Relaxed structures from a DFT study of CH3CH2CH adsorbed on Co/Si-terminated CoSi(100)

They can include metastable forms and reference structures, such as a clean host or a free molecule. Learned potentials proposed many of the starting structures, and made any amorphous part.

A slab (C3Co48H6Si48), relaxed in rev-vdW-DF2 with the first 48 atoms held:
105
Lattice="12.4992 0 0 -3.1248 9.3744 0 0 0 25" pbc="T T F"
Co 0 2.219 6
Co 6.25 2.219 6
Co 3.125 5.344 6
Co 9.374 5.344 6
Co 0 8.469 6
Co 6.25 8.469 6
Si 0.983 0 6.055
Si 7.232 0 6.055
Si 4.107 3.125 6.055
Si 10.357 3.125 6.055
Si 0.983 6.25 6.055
Si 7.232 6.25 6.055
Si 4.687 0.58 6.874
Si 10.937 0.58 6.874
Co 2.468 1.562 6.929
Co 8.718 1.562 6.929
Si 1.562 3.704 6.874
Si 7.812 3.704 6.874
Co -0.657 4.687 6.929
Co 5.593 4.687 6.929
Si -1.562 6.829 6.874
Si 4.687 6.829 6.874
Co 2.468 7.812 6.929
Co 8.718 7.812 6.929
Co 4.687 2.468 8.21
Co 10.937 2.468 8.21
Co 1.562 5.593 8.21
Co 7.812 5.593 8.21
Co -1.562 8.718 8.21
Co 4.687 8.718 8.21
Si 0.58 1.562 8.264
Si 6.829 1.562 8.264
Si 3.704 4.687 8.264
Si 9.954 4.687 8.264
Si 0.58 7.812 8.264
Si 6.829 7.812 8.264
Co 5.344 0 9.139
Co 11.594 0 9.139
Si 3.125 0.983 9.084
Si 9.374 0.983 9.084
Co 2.219 3.125 9.139
Co 8.469 3.125 9.139
Si 0 4.107 9.084
Si 6.25 4.107 9.084
Co -0.906 6.25 9.139
Co 5.344 6.25 9.139
Si 3.125 7.232 9.084
Si 9.374 7.232 9.084
Co 0.009 2.215 10.427
Co 6.259 2.212 10.421
Co 9.386 5.34 10.422
Co 3.147 5.358 10.427
Co 0.014 8.471 10.427
Co 6.267 8.461 10.415
Si 0.982 0.002 10.492
Si 4.107 3.128 10.484
Si 10.357 3.123 10.495
Si 7.234 6.247 10.493
Si 0.992 6.265 10.498
Si 4.105 9.362 10.498
Si 4.687 0.579 11.321
Si 10.942 0.566 11.303
Co 8.738 1.525 11.301
Co 2.475 1.552 11.305
Si 1.562 3.701 11.299
Si 7.824 3.691 11.295
Co -0.643 4.664 11.305
Co 5.612 4.652 11.309
Si -1.559 6.819 11.297
Si 4.708 6.817 11.3
Co 8.737 7.784 11.311
Co 2.482 7.819 11.393
Co 4.721 2.49 12.598
Co 10.978 2.485 12.614
Co 1.615 5.605 12.592
Co 7.866 5.606 12.605
Co -1.517 8.745 12.607
Co 4.734 8.709 12.603
Si 6.853 1.538 12.785
Si 0.604 1.552 12.843
Si 3.733 4.674 12.849
Si 0.6 7.819 12.811
Si 6.862 7.795 12.843
Si 9.99 4.666 12.859
Co 2.196 3.093 13.421
Co 8.461 3.057 13.393
Co -0.909 6.207 13.394
Co 5.379 6.177 13.391
Co 8.464 9.319 13.405
Si 9.46 0.927 13.467
Si 3.16 0.992 13.479
Si 6.358 4.046 13.457
Si 0.088 4.09 13.468
Si 9.479 7.194 13.472
Co 5.277 0.038 13.569
Si 3.268 7.12 13.577
C 2.311 7.948 14.947
H 5.816 0.745 15.015
H 1.414 7.46 15.354
C 2.789 9.129 15.696
H 3.884 9.139 15.836
H 4.061 0.145 16.757
C 5.141 0.106 16.963
H 5.45 1.081 17.365
H 2.194 8.716 17.733

A slab (C3Co48H6Si48), relaxed in rev-vdW-DF2 with the first 48 atoms held:
105
Lattice="12.4992 0 0 -3.1248 9.3744 0 0 0 25" pbc="T T F"
Co 0 2.219 6
Co 6.25 2.219 6
Co 3.125 5.344 6
Co 9.374 5.344 6
Co 0 8.469 6
Co 6.25 8.469 6
Si 0.983 0 6.055
Si 7.232 0 6.055
Si 4.107 3.125 6.055
Si 10.357 3.125 6.055
Si 0.983 6.25 6.055
Si 7.232 6.25 6.055
Si 4.687 0.58 6.874
Si 10.937 0.58 6.874
Co 2.468 1.562 6.929
Co 8.718 1.562 6.929
Si 1.562 3.704 6.874
Si 7.812 3.704 6.874
Co -0.657 4.687 6.929
Co 5.593 4.687 6.929
Si -1.562 6.829 6.874
Si 4.687 6.829 6.874
Co 2.468 7.812 6.929
Co 8.718 7.812 6.929
Co 4.687 2.468 8.21
Co 10.937 2.468 8.21
Co 1.562 5.593 8.21
Co 7.812 5.593 8.21
Co -1.562 8.718 8.21
Co 4.687 8.718 8.21
Si 0.58 1.562 8.264
Si 6.829 1.562 8.264
Si 3.704 4.687 8.264
Si 9.954 4.687 8.264
Si 0.58 7.812 8.264
Si 6.829 7.812 8.264
Co 5.344 0 9.139
Co 11.594 0 9.139
Si 3.125 0.983 9.084
Si 9.374 0.983 9.084
Co 2.219 3.125 9.139
Co 8.469 3.125 9.139
Si 0 4.107 9.084
Si 6.25 4.107 9.084
Co -0.906 6.25 9.139
Co 5.344 6.25 9.139
Si 3.125 7.232 9.084
Si 9.374 7.232 9.084
Co 0.018 2.227 10.419
Co 6.263 2.218 10.427
Co 3.136 5.339 10.425
Co 9.388 5.342 10.428
Co 0.015 8.462 10.418
Co 6.259 8.466 10.425
Si 0.986 0.001 10.484
Si 7.232 -0.001 10.495
Si 4.106 3.124 10.489
Si 10.362 3.128 10.498
Si 0.984 6.24 10.486
Si 7.232 6.249 10.493
Si 4.689 0.572 11.304
Si 10.94 0.574 11.301
Co 2.49 1.541 11.295
Co 8.738 1.539 11.31
Si 7.82 3.698 11.304
Co -0.64 4.66 11.338
Co 5.608 4.661 11.31
Si -1.557 6.828 11.296
Si 4.689 6.819 11.303
Co 2.481 7.79 11.302
Co 8.728 7.792 11.305
Si 1.57 3.672 11.358
Co 4.729 2.494 12.607
Co 11.001 2.495 12.609
Co 1.584 5.6 12.584
Co 7.855 5.62 12.612
Co 4.73 8.735 12.614
Co -1.515 8.751 12.597
Si 0.623 1.545 12.794
Si 6.861 1.549 12.837
Si 3.706 4.651 12.813
Si 9.98 4.679 12.847
Si 0.615 7.8 12.848
Si 6.855 7.794 12.852
Co 8.466 3.075 13.408
Co -0.928 6.241 13.388
Co 5.321 6.189 13.405
Co 2.217 9.327 13.401
Co 8.461 9.33 13.407
Si 3.226 0.939 13.49
Si 9.478 0.956 13.47
Co 2.239 3.008 13.529
Si 6.348 4.068 13.467
Si 3.197 7.183 13.462
Si 9.465 7.215 13.461
Si 0.018 4.129 13.632
C 1.017 3.45 15.063
H -0.084 1.635 15.484
H 1.547 4.274 15.579
C 0.493 2.407 16.031
H 2.279 1.169 16.219
H -0.231 2.89 16.715
C 1.584 1.731 16.863
H 2.175 2.475 17.419
H 1.147 1.029 17.589

A slab (C3Co48H6Si48), relaxed in rev-vdW-DF2 with the first 48 atoms held:
105
Lattice="12.4992 0 0 -3.1248 9.3744 0 0 0 25" pbc="T T F"
Co 0 2.219 6
Co 6.25 2.219 6
Co 3.125 5.344 6
Co 9.374 5.344 6
Co 0 8.469 6
Co 6.25 8.469 6
Si 0.983 0 6.055
Si 7.232 0 6.055
Si 4.107 3.125 6.055
Si 10.357 3.125 6.055
Si 0.983 6.25 6.055
Si 7.232 6.25 6.055
Si 4.687 0.58 6.874
Si 10.937 0.58 6.874
Co 2.468 1.562 6.929
Co 8.718 1.562 6.929
Si 1.562 3.704 6.874
Si 7.812 3.704 6.874
Co -0.657 4.687 6.929
Co 5.593 4.687 6.929
Si -1.562 6.829 6.874
Si 4.687 6.829 6.874
Co 2.468 7.812 6.929
Co 8.718 7.812 6.929
Co 4.687 2.468 8.21
Co 10.937 2.468 8.21
Co 1.562 5.593 8.21
Co 7.812 5.593 8.21
Co -1.562 8.718 8.21
Co 4.687 8.718 8.21
Si 0.58 1.562 8.264
Si 6.829 1.562 8.264
Si 3.704 4.687 8.264
Si 9.954 4.687 8.264
Si 0.58 7.812 8.264
Si 6.829 7.812 8.264
Co 5.344 0 9.139
Co 11.594 0 9.139
Si 3.125 0.983 9.084
Si 9.374 0.983 9.084
Co 2.219 3.125 9.139
Co 8.469 3.125 9.139
Si 0 4.107 9.084
Si 6.25 4.107 9.084
Co -0.906 6.25 9.139
Co 5.344 6.25 9.139
Si 3.125 7.232 9.084
Si 9.374 7.232 9.084
Co 0.01 2.211 10.422
Co 6.259 2.215 10.426
Co 3.136 5.34 10.421
Co 9.398 5.358 10.427
Co 0.018 8.461 10.415
Co 6.266 8.471 10.428
Si 7.232 0.001 10.492
Si 4.108 3.123 10.494
Si 10.357 3.127 10.485
Si 0.984 6.247 10.494
Si 7.242 6.266 10.497
Si -2.144 9.362 10.498
Si 4.693 0.567 11.301
Si 10.94 0.579 11.324
Co 2.487 1.526 11.3
Co 8.725 1.552 11.305
Si 1.573 3.69 11.295
Si 7.812 3.701 11.298
Co -0.638 4.651 11.309
Co 5.606 4.665 11.304
Si -1.542 6.816 11.301
Si 4.69 6.82 11.297
Co 2.488 7.784 11.31
Co 8.731 7.819 11.396
Co 4.731 2.487 12.612
Co 10.973 2.488 12.601
Co 1.616 5.606 12.606
Co 7.865 5.604 12.589
Co -1.519 8.708 12.602
Co 4.733 8.745 12.608
Si 0.604 1.533 12.798
Si 6.854 1.552 12.841
Si 9.983 4.676 12.849
Si 0.611 7.794 12.84
Si 6.849 7.819 12.81
Si 3.74 4.667 12.859
Co 2.212 3.057 13.393
Co 8.446 3.093 13.42
Co -0.871 6.176 13.393
Co 5.34 6.207 13.393
Co 2.215 9.32 13.405
Si 3.216 0.931 13.457
Si 9.409 0.992 13.477
Si 0.109 4.045 13.457
Si 6.339 4.092 13.467
Si 3.229 7.194 13.472
Co 11.528 0.03 13.577
Si 9.518 7.122 13.588
C 8.504 7.924 14.94
H 12.065 0.697 15.097
H 7.601 7.401 15.284
H -1.417 8.748 15.647
C 8.932 9.087 15.763
C -2.171 9.045 16.389
H 8.164 9.341 16.512
H 1.238 0.65 16.802
H -2.163 8.306 17.204

A slab (C3Co48H6Si48), relaxed in rev-vdW-DF2 with the first 48 atoms held:
105
Lattice="12.4992 0 0 -3.1248 9.3744 0 0 0 25" pbc="T T F"
Co 0 2.219 6
Co 6.25 2.219 6
Co 3.125 5.344 6
Co 9.374 5.344 6
Co 0 8.469 6
Co 6.25 8.469 6
Si 0.983 0 6.055
Si 7.232 0 6.055
Si 4.107 3.125 6.055
Si 10.357 3.125 6.055
Si 0.983 6.25 6.055
Si 7.232 6.25 6.055
Si 4.687 0.58 6.874
Si 10.937 0.58 6.874
Co 2.468 1.562 6.929
Co 8.718 1.562 6.929
Si 1.562 3.704 6.874
Si 7.812 3.704 6.874
Co -0.657 4.687 6.929
Co 5.593 4.687 6.929
Si -1.562 6.829 6.874
Si 4.687 6.829 6.874
Co 2.468 7.812 6.929
Co 8.718 7.812 6.929
Co 4.687 2.468 8.21
Co 10.937 2.468 8.21
Co 1.562 5.593 8.21
Co 7.812 5.593 8.21
Co -1.562 8.718 8.21
Co 4.687 8.718 8.21
Si 0.58 1.562 8.264
Si 6.829 1.562 8.264
Si 3.704 4.687 8.264
Si 9.954 4.687 8.264
Si 0.58 7.812 8.264
Si 6.829 7.812 8.264
Co 5.344 0 9.139
Co 11.594 0 9.139
Si 3.125 0.983 9.084
Si 9.374 0.983 9.084
Co 2.219 3.125 9.139
Co 8.469 3.125 9.139
Si 0 4.107 9.084
Si 6.25 4.107 9.084
Co -0.906 6.25 9.139
Co 5.344 6.25 9.139
Si 3.125 7.232 9.084
Si 9.374 7.232 9.084
Co 0.023 2.233 10.427
Co 6.261 2.216 10.421
Co 3.142 5.336 10.415
Co 9.39 5.346 10.428
Co 0.01 8.461 10.422
Co 6.258 8.465 10.426
Si 0.983 0.002 10.485
Si 4.109 3.122 10.494
Si 10.366 3.141 10.497
Si 0.98 6.238 10.498
Si 7.232 6.251 10.492
Si 4.107 9.373 10.494
Si 4.698 0.566 11.295
Si 10.937 0.576 11.298
Co 2.486 1.526 11.31
Co 8.731 1.54 11.304
Si 1.583 3.692 11.301
Si 7.815 3.695 11.297
Co 5.612 4.66 11.31
Si -1.56 6.829 11.323
Si 4.693 6.816 11.301
Co 2.487 7.776 11.301
Co 8.725 7.801 11.304
Co -0.643 4.694 11.396
Co 4.74 2.481 12.606
Co 10.989 2.479 12.589
Co 1.606 5.583 12.603
Co 7.857 5.62 12.608
Co -1.527 8.738 12.601
Co 4.731 8.737 12.612
Si 0.608 1.551 12.849
Si 3.736 4.669 12.84
Si 9.973 4.694 12.81
Si 0.603 7.782 12.798
Si 6.854 7.802 12.841
Si 6.865 1.542 12.859
Co 2.253 3.052 13.393
Co 8.464 3.082 13.393
Co 5.339 6.195 13.405
Co 2.212 9.307 13.393
Co 8.445 9.343 13.42
Si 3.233 0.92 13.457
Si 9.463 0.967 13.467
Si 6.353 4.07 13.473
Si 3.215 7.181 13.457
Si 9.408 7.241 13.476
Si 0.144 3.998 13.588
Co -0.973 6.279 13.575
C -0.872 4.799 14.939
H -0.445 6.949 15.094
H 10.724 4.275 15.282
H 1.702 5.638 15.648
C -0.451 5.965 15.761
C 0.945 5.93 16.389
H -1.22 6.217 16.508
H 1.223 6.91 16.803
H 0.956 5.191 17.203

A slab (C3Co48H6Si48), relaxed in rev-vdW-DF2 with the first 48 atoms held:
105
Lattice="12.4992 0 0 -3.1248 9.3744 0 0 0 25" pbc="T T F"
Co 0 2.219 6
Co 6.25 2.219 6
Co 3.125 5.344 6
Co 9.374 5.344 6
Co 0 8.469 6
Co 6.25 8.469 6
Si 0.983 0 6.055
Si 7.232 0 6.055
Si 4.107 3.125 6.055
Si 10.357 3.125 6.055
Si 0.983 6.25 6.055
Si 7.232 6.25 6.055
Si 4.687 0.58 6.874
Si 10.937 0.58 6.874
Co 2.468 1.562 6.929
Co 8.718 1.562 6.929
Si 1.562 3.704 6.874
Si 7.812 3.704 6.874
Co -0.657 4.687 6.929
Co 5.593 4.687 6.929
Si -1.562 6.829 6.874
Si 4.687 6.829 6.874
Co 2.468 7.812 6.929
Co 8.718 7.812 6.929
Co 4.687 2.468 8.21
Co 10.937 2.468 8.21
Co 1.562 5.593 8.21
Co 7.812 5.593 8.21
Co -1.562 8.718 8.21
Co 4.687 8.718 8.21
Si 0.58 1.562 8.264
Si 6.829 1.562 8.264
Si 3.704 4.687 8.264
Si 9.954 4.687 8.264
Si 0.58 7.812 8.264
Si 6.829 7.812 8.264
Co 5.344 0 9.139
Co 11.594 0 9.139
Si 3.125 0.983 9.084
Si 9.374 0.983 9.084
Co 2.219 3.125 9.139
Co 8.469 3.125 9.139
Si 0 4.107 9.084
Si 6.25 4.107 9.084
Co -0.906 6.25 9.139
Co 5.344 6.25 9.139
Si 3.125 7.232 9.084
Si 9.374 7.232 9.084
Co 0.013 2.217 10.428
Co 6.268 2.227 10.418
Co 3.138 5.341 10.428
Co 9.386 5.339 10.426
Co 0.008 8.466 10.425
Co 6.265 8.462 10.417
Si 7.236 0 10.483
Si 4.112 3.128 10.497
Si 10.356 3.124 10.49
Si 0.982 6.249 10.493
Si 7.233 6.24 10.486
Si -2.142 9.373 10.495
Si 4.689 0.572 11.301
Si 10.938 0.571 11.305
Co 2.488 1.538 11.311
Co 8.741 1.54 11.296
Si 1.57 3.697 11.304
Co -0.642 4.66 11.31
Co 5.61 4.66 11.338
Si -1.561 6.819 11.303
Si 4.692 6.828 11.295
Co 2.478 7.792 11.305
Co 8.731 7.79 11.302
Si 7.821 3.671 11.357
Co 4.75 2.493 12.605
Co 10.978 2.493 12.608
Co 1.605 5.619 12.612
Co 7.834 5.599 12.585
Co -1.519 8.734 12.615
Co 4.735 8.751 12.596
Si 0.611 1.548 12.837
Si 6.871 1.545 12.786
Si 9.955 4.65 12.813
Si 3.729 4.679 12.846
Si 6.864 7.8 12.848
Si 0.605 7.794 12.853
Co 2.217 3.075 13.408
Co -0.929 6.188 13.405
Co 5.321 6.241 13.387
Co 2.212 9.331 13.407
Co 8.467 9.326 13.403
Si 9.474 0.938 13.497
Si 3.229 0.956 13.472
Co 8.489 3.006 13.53
Si 0.099 4.067 13.467
Si 3.215 7.216 13.461
Si 9.447 7.182 13.462
Si 6.26 4.128 13.627
C 7.26 3.432 15.052
H 6.301 1.524 15.42
H 7.77 4.253 15.588
C 6.717 2.377 15.996
H 4.758 3.253 16.347
H 7.552 1.957 16.586
C 5.632 2.92 16.93
H 5.999 3.782 17.507
H 5.297 2.149 17.641
